Relaxed structures: BaTiN2

In BaTiN2, every Ti atom was replaced by V, Ge or Sn. Each began in the structure of BaTiN2, and the atoms and the lattice relaxed within its symmetry.

BaTiN2 (P4/nmm), relaxed in r2SCAN+rVV10 (our DFT code):
{"group": "P4/nmm", "origin": 2, "cell": {"a": 3.977, "c": 7.983}, "sites": [["Ba", "2c", 0.25, 0.25, 0.6685], ["N", "2a", 0.25, 0.75, 0], ["N", "2c", 0.25, 0.25, 0.3063], ["Ti", "2c", 0.25, 0.25, 0.0794]]}

BaTiN2 (P4/nmm), relaxed in MS1 (VASP):
{"group": "P4/nmm", "origin": 2, "cell": {"a": 3.986, "c": 8.089}, "sites": [["Ba", "2c", 0.25, 0.25, 0.6681], ["N", "2a", 0.25, 0.75, 0], ["N", "2c", 0.25, 0.25, 0.3058], ["Ti", "2c", 0.25, 0.25, 0.0794]]}

BaTiN2 (P4/nmm), relaxed in HSE06 (our DFT code):
{"group": "P4/nmm", "origin": 2, "cell": {"a": 3.967, "c": 8.035}, "sites": [["Ba", "2c", 0.25, 0.25, 0.6694], ["N", "2a", 0.25, 0.75, 0], ["N", "2c", 0.25, 0.25, 0.3036], ["Ti", "2c", 0.25, 0.25, 0.0797]]}

BaTiN2 (P4/nmm), relaxed in HISS (our DFT code):
{"group": "P4/nmm", "origin": 2, "cell": {"a": 3.958, "c": 8.0}, "sites": [["Ba", "2c", 0.25, 0.25, 0.669], ["N", "2a", 0.25, 0.75, 0], ["N", "2c", 0.25, 0.25, 0.3032], ["Ti", "2c", 0.25, 0.25, 0.08]]}

BaTiN2 (P4/nmm), relaxed in optB88-vdW (SIESTA):
{"group": "P4/nmm", "origin": 2, "cell": {"a": 4.012, "c": 8.054}, "sites": [["Ba", "2c", 0.25, 0.25, 0.6696], ["N", "2a", 0.25, 0.75, 0], ["N", "2c", 0.25, 0.25, 0.3073], ["Ti", "2c", 0.25, 0.25, 0.0797]]}

BaVN2 (P4/nmm), unstable to distortion according to a learned potential, relaxed in PBEsol (our DFT code):
{"group": "P4/nmm", "origin": 2, "cell": {"a": 3.878, "c": 7.829}, "sites": [["Ba", "2c", 0.25, 0.25, 0.6727], ["N", "2a", 0.25, 0.75, 0], ["N", "2c", 0.25, 0.25, 0.2944], ["V", "2c", 0.25, 0.25, 0.0734]]}

BaVN2 (P4/nmm), unstable to distortion according to a learned potential, relaxed in r2SCAN+rVV10 (our DFT code):
{"group": "P4/nmm", "origin": 2, "cell": {"a": 3.9, "c": 7.872}, "sites": [["Ba", "2c", 0.25, 0.25, 0.6725], ["N", "2a", 0.25, 0.75, 0], ["N", "2c", 0.25, 0.25, 0.2941], ["V", "2c", 0.25, 0.25, 0.0745]]}

BaVN2 (P4/nmm), unstable to distortion according to a learned potential, relaxed in MS1 (VASP):
{"group": "P4/nmm", "origin": 2, "cell": {"a": 3.906, "c": 8.036}, "sites": [["Ba", "2c", 0.25, 0.25, 0.676], ["N", "2a", 0.25, 0.75, 0], ["N", "2c", 0.25, 0.25, 0.2937], ["V", "2c", 0.25, 0.25, 0.0742]]}

BaVN2 (P4/nmm), unstable to distortion according to a learned potential, relaxed in HSE06 (our DFT code):
{"group": "P4/nmm", "origin": 2, "cell": {"a": 3.883, "c": 7.996}, "sites": [["Ba", "2c", 0.25, 0.25, 0.6768], ["N", "2a", 0.25, 0.75, 0], ["N", "2c", 0.25, 0.25, 0.2873], ["V", "2c", 0.25, 0.25, 0.0739]]}

BaVN2 (P4/nmm), unstable to distortion according to a learned potential, relaxed in HISS (our DFT code):
{"group": "P4/nmm", "origin": 2, "cell": {"a": 3.869, "c": 7.989}, "sites": [["Ba", "2c", 0.25, 0.25, 0.6765], ["N", "2a", 0.25, 0.75, 0], ["N", "2c", 0.25, 0.25, 0.285], ["V", "2c", 0.25, 0.25, 0.0737]]}

BaGeN2 (P4/nmm), unstable to distortion according to a learned potential, relaxed in PBEsol (our DFT code):
{"group": "P4/nmm", "origin": 2, "cell": {"a": 3.915, "c": 7.915}, "sites": [["Ba", "2c", 0.25, 0.25, 0.6668], ["Ge", "2c", 0.25, 0.25, 0.0948], ["N", "2a", 0.25, 0.75, 0], ["N", "2c", 0.25, 0.25, 0.3245]]}

BaGeN2 (P4/nmm), unstable to distortion according to a learned potential, relaxed in LDA (GPAW):
{"group": "P4/nmm", "origin": 2, "cell": {"a": 3.895, "c": 7.86}, "sites": [["Ba", "2c", 0.25, 0.25, 0.6671], ["Ge", "2c", 0.25, 0.25, 0.0933], ["N", "2a", 0.25, 0.75, 0], ["N", "2c", 0.25, 0.25, 0.3247]]}

BaGeN2 (P4/nmm), unstable to distortion according to a learned potential, relaxed in r2SCAN+rVV10 (our DFT code):
{"group": "P4/nmm", "origin": 2, "cell": {"a": 3.917, "c": 7.972}, "sites": [["Ba", "2c", 0.25, 0.25, 0.6663], ["Ge", "2c", 0.25, 0.25, 0.0943], ["N", "2a", 0.25, 0.75, 0], ["N", "2c", 0.25, 0.25, 0.3209]]}

BaGeN2 (P4/nmm), unstable to distortion according to a learned potential, relaxed in MS1 (VASP):
{"group": "P4/nmm", "origin": 2, "cell": {"a": 3.946, "c": 8.021}, "sites": [["Ba", "2c", 0.25, 0.25, 0.6674], ["Ge", "2c", 0.25, 0.25, 0.0955], ["N", "2a", 0.25, 0.75, 0], ["N", "2c", 0.25, 0.25, 0.3211]]}

BaGeN2 (P4/nmm), unstable to distortion according to a learned potential, relaxed in HSE06 (our DFT code):
{"group": "P4/nmm", "origin": 2, "cell": {"a": 3.897, "c": 8.055}, "sites": [["Ba", "2c", 0.25, 0.25, 0.6651], ["Ge", "2c", 0.25, 0.25, 0.0952], ["N", "2a", 0.25, 0.75, 0], ["N", "2c", 0.25, 0.25, 0.3186]]}

BaGeN2 (P4/nmm), unstable to distortion according to a learned potential, relaxed in HISS (our DFT code):
{"group": "P4/nmm", "origin": 2, "cell": {"a": 3.865, "c": 8.063}, "sites": [["Ba", "2c", 0.25, 0.25, 0.6637], ["Ge", "2c", 0.25, 0.25, 0.0942], ["N", "2a", 0.25, 0.75, 0], ["N", "2c", 0.25, 0.25, 0.3153]]}

BaGeN2 (P4/nmm), unstable to distortion according to a learned potential, relaxed in optB88-vdW (SIESTA):
{"group": "P4/nmm", "origin": 2, "cell": {"a": 4.014, "c": 8.042}, "sites": [["Ba", "2c", 0.25, 0.25, 0.6687], ["Ge", "2c", 0.25, 0.25, 0.0985], ["N", "2a", 0.25, 0.75, 0], ["N", "2c", 0.25, 0.25, 0.3291]]}

BaSnN2 (P4/nmm), relaxed in r2SCAN (our DFT code):
{"group": "P4/nmm", "origin": 2, "cell": {"a": 4.109, "c": 8.472}, "sites": [["Ba", "2c", 0.25, 0.25, 0.6513], ["N", "2a", 0.25, 0.75, 0], ["N", "2c", 0.25, 0.25, 0.34], ["Sn", "2c", 0.25, 0.25, 0.1011]]}

BaSnN2 (P4/nmm), relaxed in PBEsol (our DFT code):
{"group": "P4/nmm", "origin": 2, "cell": {"a": 4.095, "c": 8.378}, "sites": [["Ba", "2c", 0.25, 0.25, 0.6519], ["N", "2a", 0.25, 0.75, 0], ["N", "2c", 0.25, 0.25, 0.3447], ["Sn", "2c", 0.25, 0.25, 0.103]]}

BaSnN2 (P4/nmm), relaxed in r2SCAN+rVV10 (our DFT code):
{"group": "P4/nmm", "origin": 2, "cell": {"a": 4.098, "c": 8.418}, "sites": [["Ba", "2c", 0.25, 0.25, 0.6523], ["N", "2a", 0.25, 0.75, 0], ["N", "2c", 0.25, 0.25, 0.3414], ["Sn", "2c", 0.25, 0.25, 0.1014]]}

BaSnN2 (P4/nmm), relaxed in MS1 (VASP):
{"group": "P4/nmm", "origin": 2, "cell": {"a": 4.113, "c": 8.509}, "sites": [["Ba", "2c", 0.25, 0.25, 0.6509], ["N", "2a", 0.25, 0.75, 0], ["N", "2c", 0.25, 0.25, 0.3421], ["Sn", "2c", 0.25, 0.25, 0.1018]]}

BaSnN2 (P4/nmm), relaxed in HSE06 (our DFT code):
{"group": "P4/nmm", "origin": 2, "cell": {"a": 4.086, "c": 8.475}, "sites": [["Ba", "2c", 0.25, 0.25, 0.6501], ["N", "2a", 0.25, 0.75, 0], ["N", "2c", 0.25, 0.25, 0.3387], ["Sn", "2c", 0.25, 0.25, 0.1007]]}

BaSnN2 (P4/nmm), relaxed in HISS (our DFT code):
{"group": "P4/nmm", "origin": 2, "cell": {"a": 4.057, "c": 8.456}, "sites": [["Ba", "2c", 0.25, 0.25, 0.65], ["N", "2a", 0.25, 0.75, 0], ["N", "2c", 0.25, 0.25, 0.3357], ["Sn", "2c", 0.25, 0.25, 0.0992]]}

BaSnN2 (P4/nmm), held on the lattice of BaTiN2, relaxed in r2SCAN (our DFT code):
{"group": "P4/nmm", "origin": 2, "cell": {"a": 3.985, "c": 8.041}, "sites": [["Ba", "2c", 0.25, 0.25, 0.6578], ["N", "2a", 0.25, 0.75, 0], ["N", "2c", 0.25, 0.25, 0.3496], ["Sn", "2c", 0.25, 0.25, 0.1033]]}

BaSnN2 (P4/nmm), held on the lattice of BaTiN2, relaxed in PBEsol (our DFT code):
{"group": "P4/nmm", "origin": 2, "cell": {"a": 3.956, "c": 7.947}, "sites": [["Ba", "2c", 0.25, 0.25, 0.6602], ["N", "2a", 0.25, 0.75, 0], ["N", "2c", 0.25, 0.25, 0.355], ["Sn", "2c", 0.25, 0.25, 0.1057]]}

BaSnN2 (P4/nmm), held on the lattice of BaTiN2, relaxed in r2SCAN+rVV10 (our DFT code):
{"group": "P4/nmm", "origin": 2, "cell": {"a": 3.977, "c": 7.984}, "sites": [["Ba", "2c", 0.25, 0.25, 0.6593], ["N", "2a", 0.25, 0.75, 0], ["N", "2c", 0.25, 0.25, 0.3512], ["Sn", "2c", 0.25, 0.25, 0.1036]]}

BaSnN2 (P4/nmm), held on the lattice of BaTiN2, relaxed in MS1 (VASP):
{"group": "P4/nmm", "origin": 2, "cell": {"a": 3.986, "c": 8.088}, "sites": [["Ba", "2c", 0.25, 0.25, 0.6572], ["N", "2a", 0.25, 0.75, 0], ["N", "2c", 0.25, 0.25, 0.3519], ["Sn", "2c", 0.25, 0.25, 0.1047]]}

BaSnN2 (P4/nmm), held on the lattice of BaTiN2, relaxed in HSE06 (our DFT code):
{"group": "P4/nmm", "origin": 2, "cell": {"a": 3.967, "c": 8.035}, "sites": [["Ba", "2c", 0.25, 0.25, 0.6569], ["N", "2a", 0.25, 0.75, 0], ["N", "2c", 0.25, 0.25, 0.3489], ["Sn", "2c", 0.25, 0.25, 0.1032]]}

BaSnN2 (P4/nmm), held on the lattice of BaTiN2, relaxed in HISS (our DFT code):
{"group": "P4/nmm", "origin": 2, "cell": {"a": 3.958, "c": 8.001}, "sites": [["Ba", "2c", 0.25, 0.25, 0.6568], ["N", "2a", 0.25, 0.75, 0], ["N", "2c", 0.25, 0.25, 0.3463], ["Sn", "2c", 0.25, 0.25, 0.1016]]}
